Relaxed point defects in ZnTi4N3 (P63/mmc)

Each is one defect in a periodic cell, named by the atoms that it adds and removes. Nearby atoms may have rearranged, and its site needn't be the most stable one. Unless it was free, the lattice is the bulk crystal's, which may come from another functional.

Sn in place of one Zn atom (N54SnTi72Zn17), relaxed in r2SCAN:
144
Lattice="-8.9784 0 0 4.4892 -7.7755 0 0 0 23.1327" pbc="T T T"
Ti -4.487 -6.046 1.232
Ti -1.495 -6.049 1.236
Ti 1.5 -6.05 1.236
Ti -5.98 -3.454 1.236
Ti -2.994 -3.454 1.236
Ti 0.002 -3.455 1.231
Ti -7.477 -0.86 1.236
Ti -4.487 -0.863 1.239
Ti -1.496 -0.86 1.236
N -1.487 -4.314 2.442
N 1.492 -4.314 2.442
N 0.002 -1.735 2.442
N -2.993 -6.909 2.452
N 0.002 -6.91 2.456
N 2.997 -6.909 2.452
N -4.487 -4.321 2.452
N -5.983 -1.727 2.456
N -2.99 -1.727 2.456
Ti -2.972 -5.171 3.551
Ti 0.002 -5.18 3.562
Ti 2.976 -5.172 3.551
Ti -4.487 -2.588 3.574
Ti -1.492 -2.592 3.562
Ti 1.496 -2.592 3.561
Ti -5.982 0 3.574
Ti -2.992 0 3.574
Ti 0.002 -0.021 3.551
Sn -4.488 -6.047 5.784
Zn -1.419 -6.018 5.784
Zn 1.421 -6.019 5.784
Zn 0.004 -3.454 5.784
Zn -6.047 -3.403 5.784
Zn -2.929 -3.404 5.784
Zn -7.467 -0.944 5.784
Zn -4.486 -0.862 5.784
Zn -1.509 -0.943 5.784
Ti -2.972 -5.172 8.017
Ti 0.001 -5.18 8.006
Ti 2.975 -5.172 8.017
Ti -4.488 -2.589 7.994
Ti -1.493 -2.592 8.006
Ti 1.496 -2.592 8.006
Ti -5.983 0 7.993
Ti -2.994 0 7.994
Ti 0.001 -0.021 8.017
N -2.994 -6.91 9.116
N 0.001 -6.911 9.112
N 2.996 -6.91 9.115
N -4.488 -4.321 9.116
N -1.488 -4.315 9.126
N 1.49 -4.315 9.126
N -5.984 -1.727 9.112
N -2.991 -1.727 9.112
N 0.001 -1.736 9.126
Ti 1.499 -6.05 10.332
Ti -4.488 -6.047 10.335
Ti -1.496 -6.05 10.332
Ti -5.981 -3.454 10.332
Ti -2.995 -3.455 10.332
Ti 0.001 -3.455 10.337
Ti -7.478 -0.861 10.332
Ti -4.488 -0.863 10.329
Ti -1.497 -0.861 10.332
N -5.985 -5.183 11.579
N -2.991 -5.183 11.579
N 0.001 -5.184 11.58
N -7.48 -2.59 11.58
N -4.488 -2.59 11.579
N -1.496 -2.591 11.58
N -8.977 0 11.579
N -5.983 0 11.579
N -2.993 0 11.579
Ti -2.991 -6.911 12.828
Ti 0.001 -6.911 12.827
Ti 2.993 -6.911 12.828
Ti -4.488 -4.318 12.828
Ti -1.496 -4.319 12.83
Ti 1.498 -4.319 12.829
Ti -5.984 -1.727 12.828
Ti -2.992 -1.727 12.827
Ti 0.001 -1.726 12.829
N -4.488 -6.047 14.042
N -1.495 -6.047 14.042
N 1.497 -6.047 14.042
N -5.984 -3.455 14.042
N -2.991 -3.455 14.042
N 0.001 -3.455 14.043
N -7.48 -0.863 14.042
N -4.488 -0.863 14.042
N -1.495 -0.863 14.042
Ti -4.488 -7.775 15.154
Ti -1.496 -7.774 15.155
Ti 1.498 -7.774 15.155
Ti -5.984 -5.183 15.155
Ti -2.992 -5.183 15.154
Ti 0.001 -5.183 15.155
Ti -7.48 -2.591 15.155
Ti -4.488 -2.592 15.155
Ti -1.495 -2.591 15.155
Zn -2.992 -6.909 17.35
Zn 0.003 -6.912 17.35
Zn 2.994 -6.911 17.35
Zn -4.487 -4.32 17.35
Zn -1.495 -4.319 17.35
Zn 1.498 -4.318 17.35
Zn -5.984 -1.727 17.35
Zn -2.992 -1.725 17.35
Zn 0.003 -1.728 17.35
Ti -4.487 -7.774 19.546
Ti -1.495 -7.774 19.545
Ti 1.499 -7.774 19.546
Ti -5.983 -5.183 19.546
Ti -2.991 -5.183 19.546
Ti 0.002 -5.183 19.545
Ti -7.479 -2.59 19.545
Ti -4.487 -2.591 19.545
Ti -1.495 -2.59 19.545
N -4.487 -6.046 20.658
N -1.494 -6.046 20.658
N 1.498 -6.046 20.658
N -5.983 -3.454 20.658
N -2.99 -3.454 20.658
N 0.002 -3.455 20.657
N -7.48 -0.863 20.658
N -4.487 -0.863 20.658
N -1.494 -0.863 20.658
Ti -2.99 -6.911 21.873
Ti 0.002 -6.91 21.873
Ti 2.994 -6.911 21.872
Ti -4.487 -4.318 21.873
Ti -1.495 -4.319 21.871
Ti 1.499 -4.319 21.871
Ti -5.983 -1.727 21.873
Ti -2.991 -1.727 21.873
Ti 0.002 -1.726 21.871
N -4.487 -7.774 23.122
N -5.984 -5.182 23.122
N -2.99 -5.182 23.122
N 0.002 -5.184 23.12
N -7.479 -2.59 23.12
N -4.487 -2.589 23.122
N -1.495 -2.59 23.12
N -5.982 0.001 23.122
N -2.992 0.001 23.122

Sn in place of one Ti atom (N54SnTi71Zn18), relaxed in r2SCAN:
144
Lattice="-8.9784 0 0 4.4892 -7.7755 0 0 0 23.1327" pbc="T T T"
Ti -1.45 -6.021 1.194
Ti 1.479 -6.019 1.166
Ti -5.976 -3.451 1.23
Ti -2.994 -3.452 1.232
Ti 0.016 -3.485 1.166
Ti -4.486 -0.867 1.232
Ti -1.454 -0.84 1.232
Ti -4.468 -6.084 1.262
Ti -7.503 -0.827 1.262
N -2.924 -6.872 2.362
N 0.014 -6.896 2.433
N 2.968 -6.896 2.384
N -4.48 -4.337 2.432
N -1.476 -4.315 2.434
N 1.517 -4.308 2.405
N 0.001 -1.757 2.384
N -5.996 -1.712 2.432
N -2.999 -1.732 2.429
Ti 1.534 -7.765 3.468
Ti -1.502 -7.743 3.543
Ti -2.967 -5.205 3.543
Ti 2.988 -5.239 3.5
Ti -1.468 -2.564 3.469
Ti 1.447 -2.568 3.5
Ti 0.054 -5.152 3.563
Ti -4.518 -2.609 3.594
Sn -3.634 -7.283 5.511
Zn 1.474 -6.33 5.77
Zn -1.256 -5.909 5.767
Zn -4.605 -4.723 5.763
Zn 2.077 -3.984 5.758
Zn -0.256 -3.334 5.77
Zn -2.773 -3.196 5.753
Zn -6.392 -1.627 5.763
Zn -1.55 -0.895 5.84
Zn -4.154 -0.804 5.753
Ti -3.019 -5.206 7.946
Ti -4.549 -2.626 7.912
Ti -6.018 -0.011 7.946
Ti 0.012 -5.177 7.981
Ti 2.955 -5.209 8.03
Ti 1.455 -2.611 8.03
Ti -0.055 -0.031 8.044
Ti -1.524 -2.596 8.054
Ti -3.011 -0.022 8.054
N -3.015 -6.924 9.106
N -0.034 -6.923 9.102
N 2.968 -6.925 9.139
N -4.511 -4.339 9.115
N -1.523 -4.343 9.102
N 1.486 -4.326 9.138
N -3.042 -1.756 9.12
N -6.013 -1.737 9.115
N -0.024 -1.743 9.139
Ti -4.514 -6.062 10.329
Ti -1.52 -6.061 10.307
Ti 1.47 -6.059 10.341
Ti -6.001 -3.464 10.322
Ti -3.027 -3.474 10.316
Ti -0.023 -3.473 10.341
Ti -7.507 -0.878 10.329
Ti -4.523 -0.884 10.316
Ti -1.52 -0.877 10.355
N -3.013 -5.198 11.566
N -0.028 -5.2 11.576
N 2.973 -5.194 11.575
N -4.512 -2.605 11.568
N -1.525 -2.611 11.578
N 1.478 -2.604 11.575
N -6.008 -0.011 11.566
N -3.024 -0.015 11.578
N -0.019 -0.011 11.58
Ti -3.02 -6.927 12.818
Ti -0.023 -6.915 12.817
Ti 2.979 -6.929 12.825
Ti -4.509 -4.322 12.819
Ti -1.511 -4.338 12.817
Ti 1.467 -4.336 12.821
Ti -5.997 -1.744 12.819
Ti -3.025 -1.747 12.82
Ti -0.022 -1.731 12.825
N -4.508 -6.071 14.032
N -1.506 -6.053 14.031
N 1.465 -6.052 14.034
N -5.994 -3.46 14.032
N -3.024 -3.462 14.032
N -0.02 -3.48 14.034
N -7.512 -0.868 14.032
N -4.51 -0.888 14.032
N -1.506 -0.869 14.034
Ti -3.012 -5.194 15.116
Ti 2.975 -5.193 15.115
Ti -1.516 -2.603 15.115
Ti 1.479 -2.602 15.115
Ti -6.004 -0.011 15.116
Ti -3.012 -0.012 15.115
Ti -0.02 -5.195 15.216
Ti -4.509 -2.603 15.218
Ti -0.017 -0.01 15.215
Zn -0.007 -7.244 17.338
Zn -2.72 -6.754 17.341
Zn 2.708 -6.756 17.339
Zn -4.496 -4.652 17.338
Zn -1.788 -4.16 17.338
Zn 1.77 -4.162 17.34
Zn -0.008 -2.053 17.339
Zn -6.277 -1.568 17.338
Zn -2.717 -1.569 17.339
Ti 0.002 -5.183 19.442
Ti -4.485 -7.773 19.467
Ti -4.486 -2.59 19.459
Ti -1.49 -7.775 19.562
Ti -5.983 -5.18 19.563
Ti -2.989 -5.179 19.562
Ti -7.477 -2.592 19.563
Ti -1.496 -2.591 19.563
Ti -2.992 0 19.563
N -1.486 -6.042 20.641
N 1.495 -6.042 20.636
N 0.004 -3.46 20.636
N -5.967 -3.445 20.647
N -3.001 -3.447 20.648
N -4.486 -0.876 20.648
N -4.484 -6.058 20.653
N -7.489 -0.854 20.653
N -1.48 -0.854 20.651
Ti 1.493 -4.322 21.848
Ti -2.998 -6.915 21.866
Ti 0.007 -6.898 21.852
Ti 3.013 -6.916 21.865
Ti -4.484 -4.312 21.861
Ti -1.481 -4.321 21.853
Ti -5.976 -1.727 21.861
Ti -2.993 -1.728 21.859
Ti 0.007 -1.708 21.865
N -4.478 -7.769 23.103
N -1.489 -7.77 23.106
N 1.502 -7.772 23.1
N -5.972 -5.18 23.102
N -2.984 -5.181 23.106
N 0.009 -5.179 23.067
N -7.472 -2.583 23.102
N -4.484 -2.589 23.105
N -1.49 -2.588 23.1

Sn in place of one N atom (N53SnTi72Zn18, net moment 1.1 μB), relaxed in r2SCAN:
144
Lattice="-8.9784 0 0 4.4892 -7.7755 0 0 0 23.1327" pbc="T T T"
N -4.449 -7.756 0.022
N -1.451 -7.761 0.022
N 1.541 -7.757 0.012
N -5.934 -5.167 0.014
N -2.954 -5.166 0.016
N 0.044 -5.17 0.022
N -7.434 -2.575 0.024
N -4.445 -2.578 0.009
N -1.458 -2.575 0.021
Ti -4.456 -6.025 1.257
Ti -1.454 -6.04 1.265
Ti 1.549 -6.028 1.262
Ti -5.941 -3.448 1.26
Ti -2.945 -3.434 1.262
Ti 0.035 -3.436 1.267
Ti -1.457 -0.854 1.265
Ti -7.43 -0.843 1.268
Ti -4.453 -0.844 1.264
N -2.941 -6.9 2.472
N 0.033 -6.9 2.472
N 3.035 -6.883 2.473
N -4.457 -4.309 2.472
N -1.455 -4.293 2.474
N 1.548 -4.309 2.471
N -5.943 -1.701 2.472
N -2.943 -1.717 2.472
N 0.032 -1.717 2.474
Ti -4.448 -7.758 3.553
Ti -1.454 -7.758 3.647
Ti 1.538 -7.758 3.553
Ti -5.944 -5.167 3.645
Ti -2.952 -5.168 3.554
Ti 0.042 -5.168 3.555
Ti -7.44 -2.576 3.555
Ti -4.448 -2.575 3.553
Ti -1.457 -2.575 3.641
Zn -4.228 -6.162 5.755
Zn 1.305 -6.164 5.759
Zn -1.462 -5.769 5.756
Zn -3.18 -3.568 5.755
Zn 0.248 -3.562 5.76
Zn -5.948 -3.179 5.758
Zn -7.672 -0.978 5.756
Zn -4.225 -0.981 5.752
Zn -1.461 -0.593 5.755
Ti -1.466 -7.759 7.849
Ti -5.951 -5.171 7.868
Ti -1.475 -2.572 7.87
Ti -4.461 -7.757 7.958
Ti 1.525 -7.765 7.956
Ti -2.966 -5.168 7.958
Ti 0.029 -5.175 7.964
Ti -7.446 -2.573 7.963
Ti -4.456 -2.572 7.957
N -2.959 -6.898 9.029
N 0.021 -6.903 9.036
N 3.019 -6.881 9.038
N -4.474 -4.309 9.039
N -1.464 -4.289 9.033
N 1.529 -4.306 9.036
N -5.955 -1.702 9.035
N -2.956 -1.717 9.044
N 0.017 -1.723 9.031
Ti -1.478 -6.034 10.245
Ti 1.537 -6.016 10.249
Ti -2.954 -3.447 10.247
Ti 0.015 -3.432 10.244
Ti -1.459 -0.855 10.246
Ti -7.455 -0.838 10.24
Ti -4.477 -6.022 10.273
Ti -5.964 -3.46 10.254
Ti -4.465 -0.848 10.258
N -4.471 -7.751 11.492
N -1.483 -7.754 11.467
N 1.526 -7.765 11.497
N -5.943 -5.174 11.513
N -2.979 -5.165 11.503
N 0.017 -5.169 11.481
N -7.456 -2.568 11.481
N -4.456 -2.58 11.502
N -1.476 -2.575 11.497
Ti -2.931 -6.918 12.655
Ti -0.024 -6.912 12.723
Ti 2.922 -6.914 12.696
Ti -1.495 -4.314 12.742
Ti 1.538 -4.316 12.709
Ti -4.49 -4.209 12.707
Ti -5.976 -1.663 12.725
Ti 0.028 -1.691 12.731
Ti -2.959 -1.715 12.774
N 1.468 -6.046 13.831
N -1.482 -6.043 13.936
N -5.962 -3.385 13.852
N 0.048 -3.449 13.886
N -7.459 -0.845 13.937
N -2.978 -3.454 13.98
N -4.465 -0.84 13.959
N -1.473 -0.825 13.955
Ti 0.081 -5.167 14.991
Ti -7.423 -2.639 15.011
Ti -1.404 -2.591 15.037
Ti -1.494 -7.764 15.075
Ti 1.542 -7.711 15.071
Ti -2.87 -5.18 15.138
Ti -4.474 -2.578 15.092
Ti -8.92 -0.034 15.064
Sn -5.703 -5.289 15.721
Zn -3.191 -6.936 17.347
Zn -0.759 -6.26 17.311
Zn -1.499 -4.038 17.326
Zn -6.254 -2.098 17.335
Zn -2.473 -1.791 17.314
Zn 0.159 -1.697 17.31
Zn -4.434 -0.64 17.313
Ti 1.237 -4.36 17.366
Zn 3.072 -7.235 17.483
Zn -4.1 -4.059 17.458
Ti -5.94 -5.159 19.508
Ti -1.472 -7.772 19.561
Ti 1.523 -7.739 19.562
Ti -2.918 -5.187 19.571
Ti 0.042 -5.151 19.633
Ti -7.458 -2.597 19.616
Ti -1.404 -2.583 19.607
Ti -4.452 -2.535 19.553
Ti -8.925 0 19.622
N -4.441 -6.027 20.682
N -1.456 -6.046 20.717
N 1.554 -6.023 20.703
N -5.931 -3.443 20.691
N -2.945 -3.435 20.683
N -7.436 -0.854 20.718
N -4.45 -0.838 20.705
N -1.464 -0.845 20.704
N 0.052 -3.444 20.758
Ti -2.944 -6.896 21.912
Ti 0.039 -6.902 21.908
Ti 3.036 -6.89 21.897
Ti -4.441 -4.305 21.886
Ti -1.461 -4.306 21.923
Ti 1.552 -4.309 21.926
Ti -5.941 -1.704 21.906
Ti -2.95 -1.709 21.902
Ti 0.043 -1.707 21.934

V in place of one Zn atom (N54Ti72VZn17, net moment 1.4 μB), relaxed in r2SCAN:
144
Lattice="-8.9784 0 0 4.4892 -7.7755 0 0 0 23.1327" pbc="T T T"
N -4.489 -2.591 -0.001
N -5.985 0 -0.001
N -2.994 0 -0.001
Ti -4.489 -6.048 1.228
Ti -1.492 -6.046 1.24
Ti 1.492 -6.046 1.24
Ti -5.989 -3.453 1.24
Ti -2.989 -3.453 1.24
Ti 0 -3.456 1.23
Ti -7.481 -0.868 1.24
Ti -1.497 -0.868 1.24
Ti -4.489 -0.864 1.252
N -2.994 -6.911 2.439
N 2.994 -6.911 2.439
N -4.489 -4.321 2.439
N -1.498 -4.321 2.449
N 1.498 -4.321 2.449
N 0 -1.726 2.449
N 0 -6.916 2.47
N -5.982 -1.726 2.47
N -2.997 -1.726 2.47
Ti -4.489 -7.76 3.583
Ti -1.513 -7.766 3.593
Ti 1.513 -7.766 3.593
Ti -5.972 -5.191 3.583
Ti -3.006 -5.191 3.583
Ti 0 -5.177 3.56
Ti -4.489 -2.611 3.593
Ti -1.49 -2.595 3.56
Ti 1.49 -2.595 3.56
V -4.489 -6.048 5.783
Zn -1.488 -5.987 5.783
Zn 1.488 -5.987 5.783
Zn -6.042 -3.478 5.783
Zn -2.936 -3.478 5.783
Zn 0 -3.456 5.783
Zn -7.53 -0.902 5.783
Zn -4.489 -0.864 5.783
Zn -1.449 -0.902 5.783
Ti -4.489 -7.76 7.984
Ti -1.513 -7.766 7.973
Ti 1.513 -7.766 7.973
Ti -5.972 -5.191 7.984
Ti -3.006 -5.191 7.984
Ti 0 -5.177 8.006
Ti -4.489 -2.611 7.973
Ti -1.49 -2.595 8.006
Ti 1.49 -2.595 8.006
N -2.994 -6.911 9.127
N 0 -6.916 9.096
N 2.994 -6.911 9.127
N -4.489 -4.321 9.127
N -1.498 -4.321 9.117
N 1.498 -4.321 9.117
N -5.982 -1.726 9.096
N -2.997 -1.726 9.096
N 0 -1.726 9.117
Ti -4.489 -6.048 10.338
Ti -1.492 -6.046 10.326
Ti 1.492 -6.046 10.326
Ti -5.989 -3.453 10.326
Ti -2.989 -3.453 10.326
Ti 0 -3.456 10.337
Ti -7.481 -0.868 10.326
Ti -4.489 -0.864 10.314
Ti -1.497 -0.868 10.326
N -2.992 -5.183 11.574
N 0 -5.186 11.575
N 2.992 -5.183 11.574
N -7.48 -2.591 11.575
N -4.489 -2.591 11.568
N -1.498 -2.591 11.575
N -5.985 0 11.568
N -2.994 0 11.568
N 0 -0.001 11.574
Ti -2.992 -6.912 12.823
Ti 0 -6.913 12.822
Ti 2.992 -6.912 12.823
Ti -4.489 -4.319 12.823
Ti -1.498 -4.321 12.824
Ti 1.498 -4.321 12.824
Ti -5.984 -1.727 12.822
Ti -2.994 -1.727 12.822
Ti 0 -1.725 12.824
N -4.489 -6.048 14.037
N -1.497 -6.048 14.039
N 1.497 -6.048 14.039
N -5.985 -3.456 14.039
N -2.993 -3.456 14.039
N 0 -3.456 14.038
N -7.482 -0.864 14.039
N -4.489 -0.864 14.039
N -1.497 -0.864 14.039
Ti 0 -5.184 15.15
Ti -4.489 -2.592 15.149
Ti -1.496 -2.592 15.15
Ti 1.496 -2.592 15.15
Ti -5.985 0 15.149
Ti -2.993 0 15.149
Ti -2.993 -5.184 15.152
Ti 2.993 -5.184 15.152
Ti 0 0 15.152
Zn -2.989 -6.914 17.35
Zn 0 -6.913 17.35
Zn 2.989 -6.914 17.35
Zn -4.489 -4.315 17.35
Zn -1.495 -4.319 17.35
Zn 1.495 -4.319 17.35
Zn -5.984 -1.727 17.35
Zn -2.994 -1.727 17.35
Zn 0 -1.73 17.35
Ti -2.993 -5.184 19.547
Ti 0 -5.184 19.549
Ti 2.993 -5.184 19.547
Ti -4.489 -2.592 19.55
Ti -1.496 -2.592 19.549
Ti 1.496 -2.592 19.549
Ti -5.985 0 19.55
Ti -2.993 0 19.55
Ti 0 0 19.547
N -4.489 -6.048 20.662
N -1.497 -6.048 20.66
N 1.497 -6.048 20.66
N -5.985 -3.456 20.66
N -2.993 -3.456 20.66
N 0 -3.456 20.661
N -7.482 -0.864 20.66
N -4.489 -0.864 20.66
N -1.497 -0.864 20.66
Ti -2.992 -6.912 21.876
Ti 0 -6.913 21.877
Ti 2.992 -6.912 21.876
Ti -4.489 -4.319 21.876
Ti -1.498 -4.321 21.875
Ti 1.498 -4.321 21.875
Ti -5.984 -1.727 21.877
Ti -2.994 -1.727 21.877
Ti 0 -1.725 21.875
N -2.992 -5.183 23.125
N 0 -5.186 23.124
N 2.992 -5.183 23.125
N -7.48 -2.591 23.124
N -1.498 -2.591 23.124
N 0 -0.001 23.125

V in place of one Ti atom (N54Ti71VZn18, net moment 0.6 μB), relaxed in r2SCAN:
144
Lattice="-8.9784 0 0 4.4892 -7.7755 0 0 0 23.1327" pbc="T T T"
N -2.994 -5.184 0.008
N 0 -5.184 0.015
N 2.994 -5.184 0.008
N -4.489 -2.592 0.009
N -1.496 -2.591 0.008
N 1.496 -2.591 0.008
N -5.987 -0.001 0.008
N -2.992 -0.001 0.008
N 0 0 0.008
Ti -4.489 -6.052 1.26
Ti -1.504 -6.052 1.256
Ti 1.504 -6.052 1.256
Ti -5.988 -3.457 1.256
Ti -2.991 -3.457 1.256
Ti 0 -3.447 1.256
Ti -7.486 -0.862 1.26
Ti -4.489 -0.861 1.256
Ti -1.492 -0.862 1.26
N -2.993 -6.912 2.471
N 0 -6.917 2.478
N 2.993 -6.912 2.471
N -4.489 -4.327 2.476
N -1.501 -4.317 2.478
N 1.501 -4.317 2.478
N -5.992 -1.724 2.476
N -2.986 -1.724 2.476
N 0 -1.728 2.471
V 0 0 3.498
Ti -1.508 -7.773 3.597
Ti 1.508 -7.773 3.597
Ti -2.996 -5.195 3.597
Ti 0 -5.184 3.57
Ti 2.996 -5.195 3.597
Ti -4.489 -2.592 3.574
Ti -1.488 -2.583 3.597
Ti 1.488 -2.583 3.597
Zn -4.489 -6.17 5.754
Zn -1.434 -6.012 5.786
Zn 1.434 -6.012 5.786
Zn 0 -3.527 5.786
Zn -5.941 -3.43 5.782
Zn -3.037 -3.43 5.782
Zn -4.489 -0.915 5.782
Zn -7.588 -0.803 5.754
Zn -1.39 -0.803 5.754
Ti -2.995 -5.186 7.965
Ti 0 -5.184 7.999
Ti 2.995 -5.186 7.965
Ti -4.489 -2.592 7.998
Ti -1.495 -2.589 7.965
Ti 1.495 -2.589 7.965
Ti -5.988 -0.001 7.965
Ti -2.99 -0.001 7.965
Ti 0 0 8.011
N -2.989 -6.91 9.098
N 0 -6.916 9.091
N 2.989 -6.91 9.098
N -4.489 -4.323 9.091
N -1.501 -4.317 9.091
N 1.501 -4.317 9.091
N -5.989 -1.726 9.091
N -2.99 -1.726 9.091
N 0 -1.732 9.098
Ti -4.489 -6.042 10.314
Ti -1.499 -6.049 10.311
Ti 1.499 -6.049 10.311
Ti -5.988 -3.457 10.309
Ti -2.991 -3.457 10.309
Ti 0 -3.453 10.311
Ti -7.477 -0.867 10.314
Ti -4.489 -0.861 10.309
Ti -1.501 -0.867 10.314
N -2.992 -5.183 11.56
N 0 -5.184 11.561
N 2.992 -5.183 11.56
N -4.489 -2.592 11.561
N -1.496 -2.592 11.56
N 1.496 -2.592 11.56
N -5.985 0 11.56
N -2.993 0 11.56
N 0 0 11.563
Ti -2.992 -6.911 12.812
Ti 0 -6.913 12.81
Ti 2.992 -6.911 12.812
Ti -4.489 -4.32 12.811
Ti -1.497 -4.319 12.81
Ti 1.497 -4.319 12.81
Ti -5.986 -1.728 12.811
Ti -2.993 -1.728 12.811
Ti 0 -1.729 12.812
N -4.489 -6.047 14.029
N -1.497 -6.048 14.029
N 1.497 -6.048 14.029
N -5.986 -3.456 14.029
N -2.992 -3.456 14.029
N 0 -3.455 14.029
N -7.481 -0.864 14.029
N -4.489 -0.863 14.029
N -1.497 -0.864 14.029
Ti -2.993 -5.184 15.146
Ti 0 -5.184 15.138
Ti 2.993 -5.184 15.146
Ti -4.489 -2.592 15.138
Ti -1.496 -2.592 15.146
Ti 1.496 -2.592 15.146
Ti -5.985 0 15.146
Ti -2.993 0 15.146
Ti 0 0 15.139
Zn -3.008 -6.921 17.351
Zn 0 -6.891 17.351
Zn 3.008 -6.921 17.351
Zn -4.489 -4.3 17.351
Zn -1.479 -4.33 17.351
Zn 1.479 -4.33 17.351
Zn -5.969 -1.738 17.351
Zn -3.01 -1.738 17.351
Zn 0 -1.71 17.351
Ti -2.993 -5.184 19.556
Ti 0 -5.184 19.565
Ti 2.993 -5.184 19.556
Ti -4.489 -2.592 19.563
Ti -1.497 -2.592 19.556
Ti 1.497 -2.592 19.556
Ti -5.986 0 19.556
Ti -2.993 0 19.556
Ti 0 0 19.561
N -4.489 -6.047 20.673
N -1.497 -6.048 20.672
N 1.497 -6.048 20.672
N -5.986 -3.456 20.673
N -2.992 -3.456 20.673
N 0 -3.455 20.672
N -7.481 -0.864 20.673
N -4.489 -0.863 20.673
N -1.497 -0.864 20.673
Ti -2.992 -6.911 21.891
Ti 0 -6.913 21.889
Ti 2.992 -6.911 21.891
Ti -4.489 -4.319 21.89
Ti -1.497 -4.319 21.889
Ti 1.497 -4.319 21.889
Ti -5.985 -1.728 21.89
Ti -2.994 -1.728 21.89
Ti 0 -1.728 21.891

V in place of one N atom (N53Ti72VZn18, net moment 1.5 μB), relaxed in r2SCAN:
144
Lattice="-8.9784 0 0 4.4892 -7.7755 0 0 0 23.1327" pbc="T T T"
N -2.971 -5.224 0.004
N -4.471 -2.624 0.008
N -1.47 -2.627 0.001
N -2.967 -0.03 0
Ti -1.476 -6.083 1.248
Ti 1.521 -6.082 1.245
Ti -5.967 -3.491 1.248
Ti -7.46 -0.901 1.247
Ti -1.472 -0.899 1.249
Ti -4.469 -6.084 1.251
Ti -2.97 -3.492 1.255
Ti 0.023 -3.49 1.251
Ti -4.468 -0.899 1.255
N -2.972 -6.947 2.461
N 0.022 -6.945 2.46
N 3.015 -6.947 2.462
N -4.468 -4.356 2.462
N -1.475 -4.355 2.464
N 1.518 -4.354 2.462
N -5.965 -1.764 2.462
N -2.97 -1.763 2.464
N 0.023 -1.763 2.462
Ti -2.97 -5.22 3.575
Ti 0.022 -5.219 3.571
Ti 3.013 -5.219 3.574
Ti -7.461 -2.626 3.574
Ti -4.469 -2.626 3.571
Ti -1.473 -2.626 3.571
Ti -8.956 -0.035 3.571
Ti -5.965 -0.035 3.571
Ti -2.971 -0.033 3.572
Zn -4.475 -6.087 5.761
Zn -1.467 -6.089 5.763
Zn 1.516 -6.079 5.763
Zn -5.955 -3.492 5.763
Zn -2.977 -3.479 5.763
Zn 0.017 -3.496 5.769
Zn -7.46 -0.887 5.763
Zn -4.473 -0.898 5.757
Zn -1.475 -0.897 5.763
Ti -4.47 -2.619 7.948
Ti -5.962 -0.034 7.95
Ti -2.976 -0.033 7.948
Ti -5.963 -5.218 7.952
Ti -2.974 -5.218 7.95
Ti 0.021 -5.226 7.96
Ti -7.453 -2.619 7.957
Ti -1.483 -2.619 7.96
Ti -8.958 -0.03 7.956
N -2.974 -6.942 9.056
N 0.02 -6.944 9.066
N 3.013 -6.942 9.055
N -4.47 -4.353 9.054
N -1.47 -4.349 9.055
N 1.51 -4.348 9.057
N -5.966 -1.759 9.064
N -2.972 -1.758 9.063
N 0.021 -1.767 9.057
Ti -4.471 -6.081 10.295
Ti -1.485 -6.071 10.277
Ti 1.526 -6.071 10.28
Ti -5.975 -3.495 10.272
Ti -2.968 -3.497 10.267
Ti 0.02 -3.485 10.275
Ti -7.473 -0.895 10.275
Ti -4.471 -0.897 10.286
Ti -1.465 -0.891 10.275
N -2.979 -5.222 11.524
N 0.023 -5.216 11.525
N 3.011 -5.218 11.534
N -4.475 -2.618 11.515
N -1.471 -2.623 11.522
N 1.511 -2.624 11.532
N -8.958 -0.023 11.534
N -5.964 -0.033 11.525
N -2.969 -0.025 11.523
Ti -2.915 -6.982 12.711
Ti 2.962 -6.974 12.72
Ti -4.475 -4.288 12.669
Ti 0.021 -6.939 12.783
Ti -1.481 -4.361 12.763
Ti 1.515 -4.354 12.787
Ti -5.984 -1.755 12.783
Ti -2.965 -1.751 12.754
Ti 0.023 -1.731 12.79
N -2.982 -3.499 13.917
N -1.48 -6.09 13.967
N 1.519 -6.072 13.994
N -5.99 -3.486 13.967
N 0.009 -3.489 13.995
N -7.477 -0.885 13.988
N -4.463 -0.903 13.989
N -1.452 -0.88 13.982
Ti -4.459 -2.68 15.041
Ti -1.526 -2.626 15.047
Ti -2.972 -5.193 15.085
Ti -0.007 -5.24 15.111
Ti 1.497 -2.606 15.136
Ti -5.964 -0.043 15.107
Ti -2.94 -0.04 15.092
Ti -4.449 -7.751 15.177
Ti -5.979 -5.176 15.158
Zn 0.215 -7.006 17.32
Zn 2.921 -6.825 17.337
Zn -2.238 -6.392 17.34
V -4.278 -4.671 17.296
Zn 1.458 -4.499 17.325
Zn -1.361 -4.092 17.318
Zn -5.78 -2.571 17.324
Zn -3.211 -1.86 17.319
Zn -0.714 -1.547 17.319
Zn -7.422 -0.883 17.327
Ti -4.45 -7.77 19.5
Ti -5.945 -5.192 19.52
Ti 0 -5.244 19.538
Ti 1.5 -2.618 19.516
Ti -5.947 -0.057 19.539
Ti -2.976 -5.194 19.588
Ti -4.452 -2.659 19.603
Ti -1.513 -2.633 19.6
Ti -2.95 -0.056 19.553
N -4.47 -6.075 20.691
N -1.473 -6.101 20.684
N 1.519 -6.084 20.659
N -5.981 -3.484 20.685
N -2.976 -3.493 20.729
N 0.014 -3.498 20.656
N -7.463 -0.898 20.669
N -4.459 -0.906 20.676
N -1.455 -0.893 20.674
Ti -2.97 -6.955 21.878
Ti 0.022 -6.955 21.882
Ti 3.016 -6.947 21.872
Ti -4.471 -4.362 21.911
Ti -1.466 -4.359 21.897
Ti 1.509 -4.353 21.872
Ti -5.965 -1.756 21.883
Ti -2.974 -1.755 21.91
Ti 0.028 -1.761 21.872
N 0.026 -5.222 23.13
N 3.007 -5.221 23.13
N 1.516 -2.629 23.123
N -8.957 -0.034 23.125
N -5.964 -0.037 23.13
